Relaxed crystal structures

Hf3WN6 (P-31c), relaxed in r2SCAN:
{"group": "P-31c", "cell": {"a": 5.387, "c": 9.856}, "sites": [["Hf", "2a", 0, 0, 0.25], ["Hf", "4f", "1/3", "2/3", 0.545], ["W", "2c", "1/3", "2/3", 0.25], ["N", "12i", 0.0382, 0.3615, 0.1279]]}

Hf3WN6 (Pmn21), relaxed in r2SCAN:
{"group": "Pmn2_1", "cell": {"a": 3.087, "b": 8.292, "c": 8.244}, "sites": [["W", "2a", 0, 0.7353, 0.313], ["Hf", "2a", 0, 0.2389, 0.1812], ["Hf", "2a", 0, 0.0627, 0.497], ["Hf", "2a", 0, 0.5589, 0.9974], ["N", "2a", 0, 0.7893, 0.8676], ["N", "2a", 0, 0.2924, 0.6342], ["N", "2a", 0, 0.9758, 0.1858], ["N", "2a", 0, 0.498, 0.2917], ["N", "2a", 0, 0.6348, 0.5459], ["N", "2a", 0, 0.1398, 0.9282]]}

Hf3WN6 (P21/c), no spin, relaxed in r2SCAN:
{"group": "P2_1/n", "cell": {"a": 6.193, "b": 8.231, "c": 8.287, "beta": 90.36}, "sites": [["W", "4e", 0.1282, 0.3164, 0.9881], ["Hf", "4e", 0.6259, 0.3161, 0.9867], ["Hf", "4e", 0.1274, 0.501, 0.3092], ["Hf", "4e", 0.6227, 0.4959, 0.3123], ["N", "4e", 0.1188, 0.8657, 0.0418], ["N", "4e", 0.6291, 0.8688, 0.0408], ["N", "4e", 0.1239, 0.1924, 0.2253], ["N", "4e", 0.6282, 0.1994, 0.2511], ["N", "4e", 0.1123, 0.5558, 0.8882], ["N", "4e", 0.6355, 0.5636, 0.8878]]}

Hf3WN6 (R3), relaxed in r2SCAN:
{"group": "R3", "cell": {"a": 5.397, "c": 14.498}, "sites": [["W", "3a", 0, 0, 0.155], ["Hf", "3a", 0, 0, 0.3661], ["Hf", "3a", 0, 0, 0.6553], ["Hf", "3a", 0, 0, 0.8747], ["N", "9b", 0.293, -0.0042, 0.2641], ["N", "9b", 0.3361, 0.297, 0.0993]]}

Hf3WN6 (Ibca), relaxed in r2SCAN:
{"group": "Ibca", "cell": {"a": 9.936, "b": 9.907, "c": 9.927}, "sites": [["Hf", "8b", 0.25, 0.25, 0.25], ["W", "8c", 0.4659, 0, 0.25], ["Hf", "8d", 0.25, 0.4703, 0], ["Hf", "8e", 0, 0.25, 0.4649], ["N", "16f", 0.3997, 0.1426, 0.3732], ["N", "16f", 0.1531, 0.3786, 0.3912], ["N", "16f", 0.3866, 0.3998, 0.1594]]}

Hf3WN6 (Pcca), relaxed in r2SCAN:
{"group": "Pcca", "cell": {"a": 9.92, "b": 9.919, "c": 9.929}, "sites": [["Hf", "8f", 0.2476, 0.2495, 0.2492], ["Hf", "8f", 0.4674, 0.2493, -0.0024], ["W", "4d", 0.25, 0, 0.4661], ["Hf", "4e", 0.25, 0.5, 0.0359], ["W", "4c", 0, 0.4678, 0.25], ["Hf", "4c", 0, 0.9679, 0.25], ["N", "8f", 0.1416, 0.4021, 0.3747], ["N", "8f", 0.8791, 0.6523, 0.8895], ["N", "8f", 0.4004, 0.384, 0.1606], ["N", "8f", 0.3735, 0.1431, 0.4017], ["N", "8f", 0.8895, 0.8815, 0.6511], ["N", "8f", 0.6607, 0.8971, 0.8847]]}

Hf3WN6 (I212121), relaxed in r2SCAN:
{"group": "I2_12_12_1", "cell": {"a": 9.967, "b": 9.983, "c": 9.912}, "sites": [["Hf", "8d", 0.2551, 0.247, 0.2488], ["Hf", "4a", 0.4751, 0, 0.25], ["Hf", "4a", 0.9714, 0, 0.25], ["W", "4b", 0.25, 0.4777, 0], ["Hf", "4b", 0.25, 0.9642, 0], ["W", "4c", 0, 0.25, 0.9831], ["Hf", "4c", 0, 0.25, 0.467], ["N", "8d", 0.3925, 0.1504, 0.3765], ["N", "8d", 0.1601, 0.388, 0.3972], ["N", "8d", 0.3656, 0.406, 0.1408], ["N", "8d", 0.5989, 0.8417, 0.6173], ["N", "8d", 0.8647, 0.6311, 0.5943], ["N", "8d", 0.6202, 0.613, 0.8438]]}

Hf3WN6 (I212121), no spin, relaxed in r2SCAN:
{"group": "I2_12_12_1", "cell": {"a": 9.924, "b": 9.899, "c": 9.962}, "sites": [["Hf", "8d", 0.2494, 0.2489, 0.2485], ["Hf", "4a", 0.4665, 0, 0.25], ["Hf", "4a", 0.9667, 0, 0.25], ["W", "4b", 0.25, 0.4659, 0], ["Hf", "4b", 0.25, 0.9637, 0], ["Hf", "4c", 0, 0.25, 0.9674], ["W", "4c", 0, 0.25, 0.4691], ["N", "8d", 0.3998, 0.1624, 0.3863], ["N", "8d", 0.1481, 0.3789, 0.4106], ["N", "8d", 0.3707, 0.405, 0.1417], ["N", "8d", 0.6113, 0.8507, 0.6189], ["N", "8d", 0.8472, 0.6191, 0.6125], ["N", "8d", 0.6169, 0.6139, 0.8469]]}

Hf3WN6 (P2221), relaxed in r2SCAN:
{"group": "P222_1", "cell": {"a": 9.975, "b": 9.933, "c": 9.955}, "sites": [["W", "2a", 0.4776, 0, 0], ["Hf", "2a", 0.9715, 0, 0], ["Hf", "2b", 0.5323, 0.5, 0], ["Hf", "2b", 0.0302, 0.5, 0], ["W", "4e", 0.2517, 0.2481, 0.0202], ["Hf", "4e", 0.7521, 0.7456, 0.0349], ["W", "2c", 0, 0.2334, 0.25], ["Hf", "2c", 0, 0.72, 0.25], ["Hf", "2d", 0.5, 0.2758, 0.25], ["Hf", "2d", 0.5, 0.7818, 0.25], ["Hf", "4e", 0.2461, 0.0046, 0.2479], ["Hf", "4e", 0.2534, 0.4978, 0.2545], ["N", "4e", 0.4059, 0.1172, 0.1401], ["N", "4e", 0.0991, 0.367, 0.1583], ["N", "4e", 0.8883, 0.8751, 0.1523], ["N", "4e", 0.6094, 0.6311, 0.1541], ["N", "4e", 0.8652, 0.1543, 0.1311], ["N", "4e", 0.6501, 0.3559, 0.1228], ["N", "4e", 0.3406, 0.8523, 0.1178], ["N", "4e", 0.1593, 0.6503, 0.1115], ["N", "4e", 0.613, 0.9121, 0.1039], ["N", "4e", 0.8821, 0.5949, 0.1126], ["N", "4e", 0.1345, 0.1086, 0.0939], ["N", "4e", 0.3687, 0.3855, 0.0946]]}

Hf3WN6 (Pna21), relaxed in r2SCAN:
{"group": "Pna2_1", "cell": {"a": 5.532, "b": 9.404, "c": 10.025}, "sites": [["Hf", "4a", 0.1953, 0.1554, 0.5807], ["Hf", "4a", 0.6778, 0.035, 0.785], ["W", "4a", 0.1639, 0.1558, -0.0045], ["Hf", "4a", 0.7843, 0.1567, 0.3066], ["N", "4a", 0.9704, 0.3276, 0.4145], ["N", "4a", 0.4991, 0.4998, 0.4304], ["N", "4a", 0.6417, 0.9977, 0.1922], ["N", "4a", 0.1486, 0.1571, 0.1786], ["N", "4a", 0.8533, 0.1728, 0.6692], ["N", "4a", 0.4963, 0.1781, 0.9437]]}

Hf3WN6 (R-3), relaxed in r2SCAN:
{"group": "R-3", "cell": {"a": 9.001, "c": 10.474}, "sites": [["W", "3a", 0, 0, 0], ["W", "3b", 0, 0, 0.5], ["Hf", "18f", 0.0443, 0.2683, 0.2041], ["N", "18f", 0.025, 0.204, 0.3994], ["N", "18f", 0.1881, 0.1604, 0.1175]]}

Hf3WN6 (P-1), no spin, relaxed in r2SCAN:
{"group": "P-1", "cell": {"a": 6.192, "b": 6.345, "c": 6.288, "alpha": 91.76, "beta": 92.16, "gamma": 91.05}, "sites": [["Hf", "1a", 0, 0, 0], ["Hf", "1h", 0.5, 0.5, 0.5], ["W", "2i", 0.2459, 0.4274, 0.9434], ["Hf", "2i", 0.4361, 0.9464, 0.2562], ["Hf", "2i", 0.9439, 0.2429, 0.4395], ["N", "2i", 0.409, 0.5741, 0.17], ["N", "2i", 0.5931, 0.1862, 0.4273], ["N", "2i", 0.1856, 0.4222, 0.6228], ["N", "2i", 0.3207, 0.1261, 0.9718], ["N", "2i", 0.1001, 0.9737, 0.3179], ["N", "2i", 0.9687, 0.3294, 0.0831]]}

Hf3WN6 (Pna21), relaxed in r2SCAN:
{"group": "Pna2_1", "cell": {"a": 10.629, "b": 8.846, "c": 5.323}, "sites": [["W", "4a", 0.1297, 0.2591, 0], ["Hf", "4a", 0.3845, 0.3641, 0.5054], ["Hf", "4a", 0.1082, 0.4522, 0.4903], ["Hf", "4a", 0.3455, 0.5619, -0.0071], ["N", "4a", 0.2236, 0.0659, 0.1158], ["N", "4a", 0.0281, 0.2494, 0.2988], ["N", "4a", 0.2315, 0.2512, 0.6602], ["N", "4a", 0.0165, 0.397, 0.82], ["N", "4a", 0.2439, 0.3912, 0.169], ["N", "4a", 0.0148, 0.0684, 0.7899]]}

Hf3WN6 (R3), relaxed in r2SCAN:
{"group": "R3", "cell": {"a": 9.009, "c": 10.473}, "sites": [["W", "3a", 0, 0, 0.015], ["W", "3a", 0, 0, 0.5027], ["Hf", "9b", 0.0438, 0.2712, 0.2096], ["Hf", "9b", -0.0449, -0.2656, -0.1986], ["N", "9b", 0.0245, 0.2032, 0.4035], ["N", "9b", -0.0257, -0.2048, -0.3953], ["N", "9b", 0.1882, 0.1616, 0.12], ["N", "9b", -0.1883, -0.1597, -0.1152]]}

Hf3WN6 (R-3), no spin, relaxed in r2SCAN:
{"group": "R-3", "cell": {"a": 9.001, "c": 10.474}, "sites": [["Hf", "18f", 0.0443, 0.2683, 0.7041], ["W", "3a", 0, 0, 0], ["W", "3b", 0, 0, 0.5], ["N", "18f", 0.025, 0.204, 0.8994], ["N", "18f", 0.0276, 0.1881, 0.3825]]}

Hf3WN6 (P1), relaxed in r2SCAN:
{"group": "P1", "cell": {"a": 6.274, "b": 6.26, "c": 6.274, "alpha": 91.97, "beta": 91.93, "gamma": 91.95}, "sites": [["W", "1a", 0.024, 0, 0.012], ["W", "1a", 0.5001, 0.4805, 0.5195], ["Hf", "1a", 0.2577, 0.4273, 0.9466], ["Hf", "1a", 0.4426, 0.9211, 0.2517], ["Hf", "1a", 0.9396, 0.24, 0.4318], ["Hf", "1a", 0.7616, 0.5696, 0.0748], ["Hf", "1a", 0.587, 0.0472, 0.7553], ["Hf", "1a", 0.0688, 0.7438, 0.5768], ["N", "1a", 0.4357, 0.5721, 0.1967], ["N", "1a", 0.5872, 0.1867, 0.4274], ["N", "1a", 0.2069, 0.4109, 0.5794], ["N", "1a", 0.5867, 0.4145, 0.808], ["N", "1a", 0.4309, 0.7942, 0.5775], ["N", "1a", 0.8189, 0.5633, 0.4219], ["N", "1a", 0.3154, 0.0814, 0.9567], ["N", "1a", 0.0994, 0.9443, 0.3049], ["N", "1a", 0.9644, 0.2947, 0.0902], ["N", "1a", 0.7036, 0.9015, 0.0436], ["N", "1a", 0.9187, 0.0306, 0.6931], ["N", "1a", 0.0497, 0.6836, 0.9107]]}

Hf3WN6 (Pcca), relaxed in r2SCAN:
{"group": "Pcca", "cell": {"a": 9.962, "b": 9.963, "c": 9.928}, "sites": [["Hf", "4a", 0, 0, 0], ["Hf", "4b", 0, 0.5, 0], ["Hf", "8f", 0.2219, 0.7475, -0.0016], ["W", "4c", 0, 0.2238, 0.75], ["Hf", "4c", 0, 0.715, 0.75], ["W", "4d", 0.75, 0, 0.7265], ["Hf", "4e", 0.25, 0.5, 0.7196], ["N", "8f", 0.6426, 0.3995, 0.6269], ["N", "8f", 0.4087, 0.641, 0.6503], ["N", "8f", 0.1172, 0.1514, 0.8921], ["N", "8f", 0.8506, 0.0877, 0.8667], ["N", "8f", 0.1123, 0.8824, 0.8488], ["N", "8f", 0.3688, 0.3597, 0.5971]]}
